Relaxed crystal structures

Si3P4 (P-43m), relaxed in r2SCAN+rVV10:
{"group": "P-43m", "cell": {"a": 5.067}, "sites": [["Si", "3c", 0, 0.5, 0.5], ["P", "4e", 0.2263, 0.2263, 0.2263]]}

SiP (P63/mmc), relaxed in r2SCAN+rVV10:
{"group": "P6_3/mmc", "cell": {"a": 3.513, "c": 15.442}, "sites": [["Si", "4f", "1/3", "2/3", 0.1735], ["P", "4f", "1/3", "2/3", 0.6086]]}

NaScTiO4 (Pnma), relaxed in r2SCAN+rVV10:
{"group": "Pnma", "cell": {"a": 9.406, "b": 3.038, "c": 10.79}, "sites": [["Na", "4c", 0.7584, 0.25, 0.6487], ["Sc", "4c", 0.4152, 0.25, 0.1022], ["Ti", "4c", 0.4413, 0.25, 0.6154], ["O", "4c", 0.1873, 0.25, 0.1518], ["O", "4c", 0.1169, 0.25, 0.4777], ["O", "4c", 0.5333, 0.25, 0.7694], ["O", "4c", 0.4254, 0.25, 0.4332]]}
